Relaxed structures: Pnma GeSe(100) on P-3m1 Pr2O3(01-11)

3 cells of GeSe(100) on 2 of Pr2O3(01-11), with [010] along [2-1-10]; the film is strained by +2.5% and +0.7% in the plane and −0.6% along its normal. The learned potential PET-MAD placed the film on the substrate, for up to three pairs of terminations. DFT then relaxed up to 6 Å on each side of the interface, with the rest of the substrate held and the rest of the film rigid, and the same atoms of each slab alone.

The interface (30 Ge, 42 O, 28 Pr and 30 Se atoms), relaxed in r2SCAN+rVV10:
130
Lattice="3.8818 0 0 0 13.8092 0 0 0 60.48" pbc="T T F"
O 1.941 5.916 7.057
O 0 12.82 7.057
Pr 3.879 4.766 7.672
Pr 1.938 11.67 7.672
O 1.943 2.801 8.084
O 0.002 9.706 8.084
Pr 3.881 1.032 8.212
Pr 1.94 7.937 8.212
O 0.001 6.829 8.89
O 1.942 13.733 8.89
O 0.001 4.283 9.953
O 1.941 11.188 9.953
Pr 1.94 3.117 10.605
Pr 3.881 10.021 10.605
O 0 1.281 10.802
O 1.941 8.185 10.802
Pr 0 6.363 11.172
Pr 1.941 13.268 11.172
O 1.943 5.23 11.831
O 0.002 12.134 11.831
O 1.941 2.6 12.957
O 0 9.504 12.957
Pr 0 1.487 13.62
Pr 1.941 8.392 13.62
O 0 6.547 13.875
O 1.941 13.452 13.875
Pr 1.941 4.702 14.129
Pr 0 11.607 14.129
O 0 3.59 14.792
O 1.941 10.495 14.792
O 0 0.963 15.893
O 1.941 7.867 15.893
Pr 0 6.755 16.556
Pr 1.941 13.659 16.556
O 1.941 4.91 16.811
O 0 11.815 16.811
Pr 0 3.066 17.066
Pr 1.941 9.97 17.066
O 1.941 1.953 17.728
O 0 8.858 17.728
O 0 6.231 18.83
O 1.941 13.135 18.83
Pr 1.941 5.118 19.493
Pr 0 12.023 19.493
O 0 3.273 19.747
O 1.941 10.178 19.747
Pr 1.941 1.429 20.002
Pr 0 8.334 20.002
O 0 0.316 20.665
O 1.941 7.221 20.665
O 1.941 4.564 21.76
O 0 11.445 21.762
Pr 0 3.453 22.434
Pr 1.941 10.356 22.474
O 1.941 1.614 22.72
O 3.881 8.53 22.873
Pr 0 13.603 22.929
Pr 1.941 6.651 22.996
O 1.941 12.462 23.561
O 0 5.505 23.652
O 0.001 2.869 24.678
O 1.94 9.978 24.793
Pr 1.942 1.84 25.384
O 1.94 7.09 25.432
Pr 3.881 8.738 25.419
O 3.881 13.759 25.418
Pr 1.94 12.107 25.795
Pr 0.002 4.987 25.913
O 1.943 3.884 26.366
O 3.881 10.88 26.665
Ge 3.88 11.388 28.489
Se 1.939 0.724 28.733
Ge 3.88 2.435 28.687
Ge 3.878 7.172 28.881
Se 1.938 9.729 28.94
Se 1.938 5.479 29.087
Se 3.879 2.977 31.168
Se 3.879 7.723 31.295
Se 3.879 12.175 31.397
Ge 1.938 4.66 31.521
Ge 1.938 9.461 31.46
Ge 1.938 13.786 31.464
Ge 0.001 1.316 34.219
Ge 0.001 5.919 34.219
Ge 0.001 10.522 34.219
Se 1.939 2.986 34.501
Se 1.939 7.589 34.501
Se 1.939 12.192 34.501
Se 3.877 0.68 36.701
Se 3.877 5.283 36.701
Se 3.877 9.886 36.701
Ge 1.934 3.611 36.984
Ge 1.934 8.214 36.984
Ge 1.934 12.817 36.984
Ge 3.875 2.487 39.638
Ge 3.875 7.09 39.638
Ge 3.875 11.693 39.638
Se 1.937 0.819 39.922
Se 1.937 5.422 39.922
Se 1.937 10.025 39.922
Se 3.879 3.119 42.117
Se 3.879 7.722 42.117
Se 3.879 12.325 42.117
Ge 1.94 0.187 42.399
Ge 1.94 4.79 42.399
Ge 1.94 9.393 42.399
Ge 0.001 1.316 45.053
Ge 0.001 5.919 45.053
Ge 0.001 10.522 45.053
Se 1.939 2.986 45.336
Se 1.939 7.589 45.336
Se 1.939 12.192 45.336
Se 3.877 0.68 47.535
Se 3.877 5.283 47.535
Se 3.877 9.886 47.535
Ge 1.934 3.611 47.819
Ge 1.934 8.214 47.819
Ge 1.934 12.817 47.819
Ge 3.851 2.504 50.605
Ge 3.851 7.108 50.605
Ge 3.851 11.71 50.605
Se 1.914 0.812 50.824
Se 1.914 5.415 50.824
Se 1.914 10.018 50.824
Se 3.855 3.128 53.063
Se 3.855 7.731 53.063
Se 3.855 12.334 53.063
Ge 1.913 0.223 53.278
Ge 1.913 4.826 53.278
Ge 1.913 9.429 53.278

The slab of P-3m1 Pr2O3(01-11) alone (42 O and 28 Pr atoms), relaxed in r2SCAN+rVV10:
70
Lattice="3.8818 0 0 0 13.8092 0 0 0 33.6" pbc="T T F"
O 1.941 5.916 7.044
O 0 12.82 7.044
Pr 3.879 4.766 7.659
Pr 1.938 11.67 7.659
O 1.943 2.801 8.071
O 0.002 9.706 8.071
Pr 3.881 1.032 8.198
Pr 1.94 7.937 8.198
O 0.001 6.829 8.877
O 1.942 13.733 8.877
O 0.001 4.283 9.939
O 1.941 11.188 9.939
Pr 1.94 3.117 10.592
Pr 3.881 10.021 10.592
O 0 1.281 10.789
O 1.941 8.185 10.789
Pr 0 6.363 11.159
Pr 1.941 13.268 11.159
O 1.943 5.23 11.818
O 0.002 12.134 11.818
O 1.941 2.6 12.944
O 0 9.504 12.944
Pr 0 1.487 13.607
Pr 1.941 8.392 13.607
O 0 6.547 13.861
O 1.941 13.452 13.861
Pr 1.941 4.702 14.116
Pr 0 11.607 14.116
O 0 3.59 14.779
O 1.941 10.495 14.779
O 0 0.963 15.88
O 1.941 7.867 15.88
Pr 0 6.755 16.543
Pr 1.941 13.659 16.543
O 1.941 4.91 16.798
O 0 11.815 16.798
Pr 0 3.066 17.052
Pr 1.941 9.97 17.052
O 1.941 1.953 17.715
O 0 8.858 17.715
O 0 6.231 18.817
O 1.941 13.135 18.817
Pr 1.941 5.118 19.48
Pr 0 12.023 19.48
O 0 3.273 19.734
O 1.941 10.178 19.734
Pr 1.941 1.429 19.989
Pr 0 8.334 19.989
O 0 0.316 20.652
O 1.941 7.221 20.652
O 1.941 4.57 21.745
O 0 11.475 21.745
Pr 0 3.463 22.408
Pr 1.941 10.368 22.407
O 1.941 1.624 22.758
O 0 8.528 22.758
Pr 1.941 6.671 22.963
Pr 0 13.576 22.963
O 0 5.531 23.611
O 1.941 12.435 23.611
O 0 2.955 24.663
O 1.941 9.859 24.663
Pr 1.941 1.844 25.328
Pr 0 8.748 25.328
O 0 0.101 25.477
O 1.941 7.006 25.477
Pr 0 4.98 25.863
Pr 1.941 11.885 25.863
O 1.941 3.871 26.515
O 0 10.775 26.515

The strained slab of Pnma GeSe(100) alone (30 Ge and 30 Se atoms), relaxed in r2SCAN+rVV10:
60
Lattice="3.8818 0 0 0 13.8092 0 0 0 38.4" pbc="T T F"
Ge 3.846 2.684 6.971
Ge 3.853 7.287 6.971
Ge 3.853 11.89 6.97
Se 1.905 0.985 7.173
Se 1.912 5.588 7.172
Se 1.912 10.191 7.171
Se 3.852 3.276 9.425
Se 3.853 7.879 9.425
Se 3.852 12.482 9.424
Ge 1.91 0.376 9.644
Ge 1.91 4.979 9.643
Ge 1.912 9.582 9.642
Ge 0.004 1.467 12.401
Ge 0.004 6.071 12.401
Ge 0.004 10.674 12.401
Se 1.942 3.138 12.684
Se 1.942 7.741 12.684
Se 1.942 12.344 12.684
Se 3.88 0.832 14.883
Se 3.88 5.435 14.883
Se 3.88 10.038 14.883
Ge 1.937 3.762 15.167
Ge 1.937 8.365 15.167
Ge 1.937 12.968 15.167
Ge 3.878 2.638 17.82
Ge 3.878 7.242 17.82
Ge 3.878 11.845 17.82
Se 1.94 0.971 18.105
Se 1.94 5.574 18.105
Se 1.94 10.177 18.105
Se 0.001 3.27 20.3
Se 0.001 7.873 20.3
Se 0.001 12.476 20.3
Ge 1.943 0.338 20.582
Ge 1.943 4.941 20.582
Ge 1.943 9.544 20.582
Ge 0.004 1.467 23.236
Ge 0.004 6.071 23.236
Ge 0.004 10.674 23.236
Se 1.942 3.138 23.518
Se 1.942 7.741 23.518
Se 1.942 12.344 23.518
Se 3.88 0.832 25.718
Se 3.88 5.435 25.718
Se 3.88 10.038 25.718
Ge 1.937 3.762 26.002
Ge 1.937 8.365 26.002
Ge 1.937 12.968 26.002
Ge 3.854 2.656 28.788
Ge 3.854 7.259 28.788
Ge 3.854 11.862 28.788
Se 1.917 0.964 29.007
Se 1.917 5.567 29.007
Se 1.917 10.17 29.007
Se 3.858 3.279 31.245
Se 3.858 7.882 31.245
Se 3.858 12.485 31.245
Ge 1.916 0.374 31.461
Ge 1.916 4.977 31.461
Ge 1.916 9.58 31.461
